Relaxed structures from a DFT study of Zn on Mo's site at the 1/2⟨111⟩ 71° mixed dislocation in Mo (Im-3m)

They can include metastable forms and reference structures, such as a clean host or a free molecule. Learned potentials proposed many of the starting structures, and made any amorphous part.

The defect in the dipole's cell (Mo608Zn), relaxed in PBEsol with the first 411 atoms held:
609
Lattice="37.2058 0 -0.4518 1.2365 31.0146 0.4354 0 0 8.1315" pbc="T T T"
Mo 25.064 1.937 -0.149
Mo 32.927 1.933 -0.083
Mo 28.993 4.07 -0.117
Mo 36.82 4.25 -0.085
Mo 21.181 4.267 -0.144
Mo 25.13 6.333 -0.12
Mo 32.86 6.316 -0.112
Mo 17.371 6.608 -0.111
Mo 28.992 8.49 -0.117
Mo 36.648 8.634 -0.127
Mo 21.357 8.67 -0.1
Mo 13.905 9.036 0.001
Mo 17.725 11.089 -0.047
Mo 14.124 13.567 0.037
Mo 17.855 15.637 0.018
Mo 10.41 11.468 0.111
Mo 10.399 15.875 0.106
Mo 6.924 9.01 0.228
Mo 6.688 13.537 0.182
Mo 22.271 30.952 0.219
Mo 3.434 6.584 0.337
Mo 3.089 11.046 0.273
Mo 30.23 30.675 0.32
Mo 3.693 2.279 0.429
Mo 7.634 4.643 0.438
Mo 38.205 30.953 0.424
Mo 7.77 0.3 0.521
Mo 15.705 0.194 0.643
Mo 11.747 2.535 0.604
Mo 19.779 2.158 0.719
Mo 15.888 4.507 0.737
Mo 11.963 6.821 0.708
Mo 27.685 1.873 0.775
Mo 35.569 2.031 0.842
Mo 31.592 4.093 0.797
Mo 23.794 4.17 0.767
Mo 27.705 6.286 0.785
Mo 35.445 6.386 0.794
Mo 19.969 6.503 0.786
Mo 31.546 8.502 0.784
Mo 23.896 8.584 0.795
Mo 16.336 8.886 0.841
Mo 20.198 10.967 0.831
Mo 16.582 13.432 0.902
Mo 5.072 28.987 0.946
Mo 9.275 9.206 1.041
Mo 12.848 11.391 0.952
Mo 9.16 13.642 1.036
Mo 12.898 15.846 0.98
Mo 16.654 17.957 0.961
Mo 9.136 18.08 1.014
Mo 5.331 20.204 1.024
Mo 12.914 20.298 0.997
Mo 16.745 22.435 0.993
Mo 9.094 22.517 1.004
Mo 5.196 24.632 0.994
Mo 12.935 24.733 1.003
Mo 16.847 26.849 1.021
Mo 9.049 26.926 0.991
Mo 12.955 29.146 1.013
Mo 5.542 11.198 1.137
Mo 5.418 15.718 1.07
Mo 20.862 28.861 1.069
Mo 24.936 30.825 1.146
Mo 6.079 6.699 1.244
Mo 1.978 8.735 1.219
Mo 2.253 4.361 1.279
Mo 32.871 30.719 1.268
Mo 2.436 0.066 1.365
Mo 6.379 2.417 1.367
Mo 36.948 28.74 1.36
Mo 10.411 0.344 1.469
Mo 10.405 4.759 1.465
Mo 18.37 0.067 1.57
Mo 22.428 2.039 1.639
Mo 14.434 2.425 1.569
Mo 30.302 1.872 1.702
Mo 26.396 4.1 1.68
Mo 34.199 4.157 1.712
Mo 18.549 4.379 1.656
Mo 30.28 6.28 1.691
Mo 22.553 6.41 1.687
Mo 14.726 6.717 1.691
Mo 26.442 8.519 1.693
Mo 34.1 8.553 1.686
Mo 18.83 8.77 1.719
Mo 22.694 10.862 1.719
Mo 15.277 11.234 1.798
Mo 19.039 13.299 1.776
Mo 19.135 17.845 1.843
Mo 11.562 9.219 1.891
Mo 11.65 13.653 1.893
Mo 7.902 15.827 1.942
Mo 15.384 15.757 1.855
Mo 11.649 18.09 1.903
Mo 15.437 20.244 1.889
Mo 7.852 20.278 1.916
Mo 19.283 22.349 1.888
Mo 3.993 22.384 1.915
Mo 11.648 22.529 1.905
Mo 7.78 24.703 1.9
Mo 15.511 24.686 1.909
Mo 3.821 26.769 1.873
Mo 19.46 26.752 1.932
Mo 11.648 26.949 1.905
Mo 7.714 29.086 1.871
Mo 15.577 29.082 1.937
Mo 7.973 11.368 1.982
Mo 4.231 13.387 2.03
Mo 4.138 17.908 1.959
Mo 23.527 28.731 1.992
Mo 0.83 6.478 2.149
Mo 4.482 8.855 2.097
Mo 0.609 10.919 2.105
Mo 27.591 30.718 2.084
Mo 1.02 2.149 2.216
Mo 4.919 4.491 2.198
Mo 8.834 6.815 2.218
Mo 35.532 30.827 2.206
Mo 5.109 0.192 2.293
Mo 9.07 2.532 2.331
Mo 13.05 0.301 2.416
Mo 17.114 2.289 2.507
Mo 13.177 4.653 2.495
Mo 25.064 1.937 2.562
Mo 32.927 1.933 2.628
Mo 28.993 4.07 2.593
Mo 36.82 4.25 2.625
Mo 21.181 4.267 2.567
Mo 25.13 6.333 2.59
Mo 32.86 6.316 2.599
Mo 17.371 6.608 2.6
Mo 28.992 8.49 2.594
Mo 36.648 8.634 2.584
Mo 21.357 8.67 2.61
Mo 13.905 9.036 2.712
Mo 17.725 11.089 2.663
Mo 14.124 13.567 2.748
Mo 17.855 15.637 2.729
Mo 2.414 28.87 2.735
Mo 10.41 11.467 2.822
Mo 10.399 15.875 2.816
Mo 6.629 18.014 2.839
Mo 14.158 18.044 2.789
Mo 17.947 20.157 2.78
Mo 10.383 20.311 2.812
Mo 6.541 22.465 2.813
Mo 14.199 22.5 2.805
Mo 18.088 24.609 2.811
Mo 10.36 24.739 2.807
Mo 6.441 26.862 2.786
Mo 14.244 26.919 2.819
Mo 10.339 29.147 2.796
Mo 6.924 9.01 2.939
Mo 6.688 13.537 2.893
Mo 18.212 28.98 2.86
Mo 22.271 30.952 2.93
Mo 3.434 6.584 3.047
Mo 3.089 11.046 2.983
Mo 30.23 30.675 3.031
Mo 3.693 2.279 3.139
Mo 7.634 4.643 3.148
Mo 38.205 30.953 3.135
Mo 7.77 0.3 3.232
Mo 11.747 2.535 3.315
Mo 15.705 0.194 3.353
Mo 19.779 2.158 3.43
Mo 15.888 4.507 3.448
Mo 11.963 6.821 3.419
Mo 27.685 1.873 3.485
Mo 31.592 4.093 3.508
Mo 23.794 4.17 3.477
Mo 27.705 6.286 3.495
Mo 35.445 6.386 3.505
Mo 19.969 6.503 3.497
Mo 31.546 8.502 3.495
Mo 23.896 8.584 3.505
Mo 20.198 10.967 3.542
Mo 35.569 2.031 3.553
Mo 16.336 8.886 3.552
Mo 16.582 13.432 3.612
Mo 12.848 11.391 3.662
Mo 9.16 13.642 3.746
Mo 12.898 15.846 3.691
Mo 16.654 17.957 3.672
Mo 9.136 18.08 3.725
Mo 5.331 20.204 3.735
Mo 12.914 20.298 3.707
Mo 16.745 22.435 3.704
Mo 9.094 22.517 3.714
Mo 5.196 24.632 3.704
Mo 12.935 24.733 3.714
Mo 16.847 26.849 3.732
Mo 9.049 26.926 3.701
Mo 5.072 28.987 3.657
Mo 12.955 29.146 3.724
Mo 9.274 9.205 3.752
Mo 5.542 11.198 3.848
Mo 5.418 15.718 3.78
Mo 20.862 28.861 3.78
Mo 1.978 8.735 3.929
Mo 24.936 30.825 3.857
Mo 2.253 4.361 3.99
Mo 6.079 6.699 3.954
Mo 32.871 30.719 3.978
Mo 2.436 0.066 4.075
Mo 6.379 2.417 4.078
Mo 36.948 28.74 4.071
Mo 10.411 0.344 4.179
Mo 10.405 4.759 4.176
Mo 18.37 0.067 4.28
Mo 22.428 2.039 4.349
Mo 14.434 2.425 4.279
Mo 30.302 1.872 4.413
Mo 26.396 4.1 4.39
Mo 34.199 4.157 4.423
Mo 18.549 4.379 4.367
Mo 30.28 6.28 4.402
Mo 22.553 6.41 4.398
Mo 14.726 6.717 4.402
Mo 26.442 8.519 4.404
Mo 34.1 8.553 4.396
Mo 18.83 8.77 4.429
Mo 22.694 10.862 4.429
Mo 15.277 11.234 4.509
Mo 19.039 13.299 4.487
Mo 11.562 9.219 4.602
Mo 11.65 13.653 4.603
Mo 15.384 15.757 4.565
Mo 19.135 17.845 4.553
Mo 11.649 18.09 4.613
Mo 15.437 20.244 4.6
Mo 7.852 20.278 4.627
Mo 19.283 22.349 4.599
Mo 3.993 22.384 4.626
Mo 11.648 22.529 4.616
Mo 7.78 24.703 4.61
Mo 15.511 24.686 4.619
Mo 3.821 26.769 4.584
Mo 19.46 26.752 4.642
Mo 11.648 26.949 4.616
Mo 7.714 29.086 4.581
Mo 15.577 29.082 4.647
Mo 7.973 11.368 4.693
Mo 4.231 13.387 4.741
Mo 7.902 15.827 4.653
Mo 4.138 17.908 4.669
Mo 23.527 28.731 4.703
Mo 4.482 8.855 4.808
Mo 0.609 10.919 4.816
Mo 27.591 30.718 4.794
Mo 1.02 2.149 4.926
Mo 4.919 4.491 4.909
Mo 0.83 6.478 4.86
Mo 8.834 6.815 4.928
Mo 35.532 30.827 4.917
Mo 5.109 0.192 5.004
Mo 9.07 2.532 5.041
Mo 13.05 0.301 5.126
Mo 17.114 2.289 5.218
Mo 13.177 4.653 5.205
Mo 25.064 1.937 5.272
Mo 32.927 1.933 5.338
Mo 28.993 4.07 5.304
Mo 36.82 4.25 5.336
Mo 21.181 4.267 5.277
Mo 25.13 6.333 5.301
Mo 32.86 6.316 5.309
Mo 17.371 6.608 5.31
Mo 28.992 8.49 5.304
Mo 36.648 8.634 5.294
Mo 21.357 8.67 5.321
Mo 13.905 9.036 5.422
Mo 17.725 11.089 5.374
Mo 17.855 15.637 5.439
Mo 2.414 28.87 5.445
Mo 10.41 11.467 5.532
Mo 14.124 13.567 5.459
Mo 10.399 15.875 5.527
Mo 14.158 18.044 5.5
Mo 17.947 20.157 5.49
Mo 10.383 20.311 5.522
Mo 6.541 22.465 5.524
Mo 14.199 22.5 5.516
Mo 18.088 24.609 5.522
Mo 10.36 24.739 5.518
Mo 6.441 26.862 5.497
Mo 14.244 26.919 5.529
Mo 10.339 29.147 5.507
Mo 6.924 9.01 5.649
Mo 6.688 13.537 5.603
Mo 6.629 18.014 5.55
Mo 18.212 28.98 5.57
Mo 22.271 30.952 5.64
Mo 3.089 11.046 5.694
Mo 30.23 30.675 5.741
Mo 3.693 2.279 5.85
Mo 3.434 6.584 5.758
Mo 38.205 30.953 5.845
Mo 7.77 0.3 5.942
Mo 7.634 4.642 5.859
Mo 11.747 2.535 6.025
Mo 15.705 0.194 6.064
Mo 19.779 2.158 6.14
Mo 11.963 6.821 6.129
Mo 27.685 1.873 6.196
Mo 31.592 4.093 6.218
Mo 23.794 4.17 6.188
Mo 15.888 4.507 6.158
Mo 27.705 6.286 6.206
Mo 35.445 6.386 6.215
Mo 19.969 6.503 6.207
Mo 31.546 8.502 6.205
Mo 23.896 8.584 6.216
Mo 35.569 2.031 6.263
Mo 16.336 8.886 6.262
Mo 20.198 10.967 6.252
Mo 16.582 13.432 6.323
Mo 12.848 11.39 6.373
Mo 12.898 15.846 6.401
Mo 16.654 17.957 6.382
Mo 9.136 18.08 6.435
Mo 5.331 20.204 6.445
Mo 12.914 20.298 6.418
Mo 16.745 22.435 6.415
Mo 9.094 22.517 6.425
Mo 5.196 24.632 6.415
Mo 12.935 24.733 6.424
Mo 16.847 26.849 6.442
Mo 9.049 26.926 6.412
Mo 5.072 28.987 6.367
Mo 12.955 29.146 6.434
Mo 9.274 9.206 6.463
Mo 9.16 13.642 6.457
Mo 5.418 15.718 6.491
Mo 20.862 28.861 6.49
Mo 1.978 8.735 6.64
Mo 5.542 11.198 6.558
Mo 24.936 30.826 6.567
Mo 2.253 4.361 6.7
Mo 6.079 6.699 6.665
Mo 32.871 30.719 6.689
Mo 2.436 0.066 6.786
Mo 6.379 2.417 6.789
Mo 36.948 28.74 6.781
Mo 10.411 0.344 6.89
Mo 10.405 4.758 6.887
Mo 18.37 0.067 6.991
Mo 14.434 2.425 6.99
Mo 30.302 1.872 7.124
Mo 22.428 2.039 7.06
Mo 26.396 4.1 7.101
Mo 34.199 4.157 7.134
Mo 18.549 4.379 7.078
Mo 30.28 6.28 7.113
Mo 22.553 6.41 7.109
Mo 14.726 6.717 7.113
Mo 26.442 8.519 7.115
Mo 34.1 8.553 7.107
Mo 18.83 8.77 7.14
Mo 22.694 10.862 7.14
Mo 15.277 11.234 7.22
Mo 19.039 13.299 7.198
Mo 11.562 9.219 7.313
Mo 11.65 13.653 7.314
Mo 15.384 15.757 7.276
Mo 19.135 17.845 7.264
Mo 11.649 18.09 7.324
Mo 15.437 20.244 7.311
Mo 7.852 20.278 7.338
Mo 19.283 22.349 7.31
Mo 3.993 22.384 7.337
Mo 11.648 22.529 7.327
Mo 7.78 24.703 7.321
Mo 15.511 24.686 7.33
Mo 3.821 26.769 7.295
Mo 11.648 26.949 7.327
Mo 7.714 29.086 7.292
Mo 7.973 11.368 7.404
Mo 7.902 15.827 7.364
Mo 4.138 17.908 7.38
Mo 19.46 26.752 7.353
Mo 23.527 28.731 7.413
Mo 15.577 29.082 7.358
Mo 4.482 8.855 7.519
Mo 0.609 10.919 7.527
Mo 4.231 13.387 7.452
Mo 27.591 30.718 7.504
Mo 1.02 2.149 7.637
Mo 4.919 4.491 7.62
Mo 0.83 6.478 7.571
Mo 8.834 6.815 7.639
Mo 35.532 30.827 7.627
Mo 5.109 0.192 7.715
Mo 13.05 0.301 7.837
Mo 9.07 2.532 7.752
Mo 17.114 2.289 7.929
Mo 13.177 4.653 7.916
Mo 14.158 18.044 8.211
Mo 17.947 20.157 8.201
Mo 10.383 20.311 8.233
Mo 6.541 22.465 8.235
Mo 14.199 22.5 8.227
Mo 18.088 24.609 8.233
Mo 10.36 24.739 8.229
Mo 6.441 26.862 8.208
Mo 14.244 26.919 8.24
Mo 2.414 28.87 8.156
Mo 10.339 29.147 8.218
Mo 6.629 18.014 8.261
Mo 18.212 28.98 8.281
Mo 36.502 13.111 -0.171
Mo 32.788 10.741 -0.128
Mo 25.203 10.774 -0.101
Mo 28.992 12.932 -0.115
Mo 21.507 13.175 -0.054
Mo 32.736 15.194 -0.15
Mo 25.262 15.266 -0.067
Mo 28.983 17.342 -0.095
Mo 21.604 17.721 0.011
Mo 25.37 19.787 -0.004
Mo 21.813 22.248 0.07
Mo 25.914 24.3 0.093
Mo 22.092 26.639 0.132
Mo 2.949 15.581 0.201
Mo 26.208 28.594 0.219
Mo 30.235 26.252 0.322
Mo 34.26 28.601 0.422
Mo 34.56 24.318 0.547
Mo 35.219 15.303 0.719
Mo 31.467 17.411 0.732
Mo 35.1 19.822 0.656
Mo 31.358 21.763 0.728
Mo 27.727 10.72 0.792
Mo 35.309 10.816 0.764
Mo 31.505 12.941 0.775
Mo 23.988 13.063 0.827
Mo 27.743 15.172 0.808
Mo 27.834 19.627 0.807
Mo 20.321 15.51 0.894
Mo 24.064 17.589 0.887
Mo 24.309 22.132 0.948
Mo 20.445 20.052 0.957
Mo 1.457 22.283 1.023
Mo 20.672 24.515 1.002
Mo 1.183 26.657 0.961
Mo 1.665 17.776 1.083
Mo 28.652 24.201 1.076
Mo 24.753 26.513 1.051
Mo 1.771 13.243 1.158
Mo 28.894 28.482 1.184
Mo 33.005 26.373 1.353
Mo 37.553 19.974 1.521
Mo 37.205 24.434 1.454
Mo 37.689 15.439 1.59
Mo 33.95 17.478 1.613
Mo 33.706 22.016 1.562
Mo 30.257 10.709 1.687
Mo 26.482 12.973 1.713
Mo 34.011 13.006 1.659
Mo 30.243 15.144 1.685
Mo 30.235 19.547 1.697
Mo 22.788 15.384 1.77
Mo 26.521 17.455 1.751
Mo 22.919 19.931 1.834
Mo 26.74 21.986 1.79
Mo 23.271 24.41 1.899
Mo 27.464 26.368 2.005
Mo 31.569 28.485 2.168
Mo 31.808 24.186 2.278
Mo 35.723 26.529 2.301
Mo 36.154 22.161 2.402
Mo 36.504 13.111 2.538
Mo 36.406 17.636 2.469
Mo 32.669 19.651 2.522
Mo 32.788 10.739 2.581
Mo 25.205 10.777 2.609
Mo 28.99 12.932 2.594
Mo 32.732 15.204 2.552
Mo 25.261 15.263 2.641
Mo 28.992 17.362 2.607
Mo 29.085 21.805 2.606
Mo 21.507 13.175 2.656
Mo 21.602 17.719 2.72
Mo 25.381 19.787 2.694
Mo 2.822 20.099 2.846
Mo 21.811 22.25 2.779
Mo 25.917 24.303 2.804
Mo 2.604 24.54 2.802
Mo 22.092 26.639 2.842
Mo 2.949 15.581 2.911
Mo 26.208 28.592 2.93
Mo 30.235 26.251 3.033
Mo 34.261 28.6 3.133
Mo 34.559 24.321 3.26
Mo 35.218 15.302 3.432
Mo 35.082 19.821 3.37
Mo 27.728 10.719 3.504
Mo 35.309 10.816 3.475
Mo 31.506 12.941 3.487
Mo 23.985 13.063 3.54
Mo 27.749 15.185 3.523
Mo 31.48 17.372 3.463
Mo 27.793 19.63 3.543
Mo 31.363 21.817 3.461
Mo 20.322 15.51 3.605
Mo 24.064 17.592 3.598
Mo 20.447 20.051 3.668
Mo 24.31 22.131 3.659
Mo 1.457 22.285 3.735
Mo 20.672 24.514 3.713
Mo 1.182 26.657 3.672
Mo 1.665 17.775 3.796
Mo 28.674 24.179 3.794
Mo 24.752 26.513 3.762
Mo 1.77 13.243 3.869
Mo 28.896 28.481 3.895
Mo 33.008 26.379 4.06
Mo 37.549 19.973 4.229
Mo 37.206 24.434 4.163
Mo 37.689 15.439 4.299
Mo 33.949 17.484 4.317
Mo 33.715 22.011 4.269
Mo 30.258 10.709 4.397
Mo 26.484 12.977 4.421
Mo 34.012 13.003 4.367
Mo 30.239 15.144 4.391
Mo 30.228 19.546 4.369
Mo 22.788 15.384 4.479
Mo 26.52 17.449 4.456
Mo 22.915 19.931 4.542
Mo 26.749 21.992 4.498
Mo 23.271 24.41 4.609
Mo 27.466 26.362 4.712
Mo 31.571 28.485 4.879
Mo 31.829 24.208 4.994
Mo 35.722 26.528 5.012
Mo 36.155 22.163 5.113
Mo 36.406 17.633 5.18
Mo 32.788 10.741 5.293
Mo 25.205 10.777 5.321
Mo 28.991 12.931 5.306
Mo 36.502 13.111 5.251
Mo 32.738 15.192 5.267
Mo 29.005 17.4 5.338
Mo 32.628 19.648 5.259
Mo 29.09 21.748 5.339
Mo 21.506 13.175 5.367
Mo 25.259 15.265 5.354
Mo 21.602 17.72 5.433
Mo 25.363 19.788 5.407
Mo 21.811 22.249 5.491
Mo 25.916 24.301 5.517
Mo 2.605 24.541 5.513
Mo 2.95 15.581 5.622
Mo 2.824 20.1 5.557
Mo 22.091 26.64 5.553
Mo 26.209 28.594 5.641
Mo 30.235 26.252 5.745
Mo 34.261 28.602 5.844
Mo 34.561 24.318 5.97
Mo 35.217 15.304 6.14
Mo 35.093 19.821 6.068
Mo 27.727 10.721 6.213
Mo 35.31 10.813 6.186
Mo 31.504 12.942 6.195
Mo 23.987 13.063 6.249
Mo 27.744 15.174 6.225
Mo 31.489 17.353 6.166
Mo 27.76 19.619 6.245
Mo 31.374 21.826 6.168
Mo 20.322 15.51 6.315
Mo 24.064 17.59 6.307
Mo 20.442 20.052 6.379
Mo 24.311 22.131 6.368
Mo 1.455 22.283 6.444
Mo 20.673 24.514 6.423
Mo 1.182 26.656 6.382
Mo 1.663 17.777 6.504
Mo 28.678 24.184 6.486
Mo 24.753 26.513 6.471
Mo 1.77 13.243 6.579
Mo 28.895 28.48 6.605
Mo 33.006 26.374 6.776
Mo 37.547 19.972 6.94
Mo 37.207 24.434 6.874
Mo 37.689 15.438 7.01
Mo 33.952 17.482 7.03
Mo 33.713 22.006 6.981
Mo 30.257 10.708 7.108
Mo 26.484 12.979 7.132
Mo 34.01 13.008 7.079
Mo 30.241 15.142 7.104
Zn 30.231 19.539 7.1
Mo 22.787 15.383 7.191
Mo 26.518 17.453 7.171
Mo 26.742 21.981 7.21
Mo 22.921 19.93 7.254
Mo 23.27 24.41 7.32
Mo 27.465 26.364 7.421
Mo 31.57 28.484 7.59
Mo 31.804 24.191 7.716
Mo 35.722 26.528 7.723
Mo 36.154 22.161 7.825
Mo 36.406 17.634 7.892
Mo 32.702 19.642 7.952
Mo 29.074 21.813 8.03
Mo 2.604 24.54 8.224
Mo 2.827 20.1 8.267
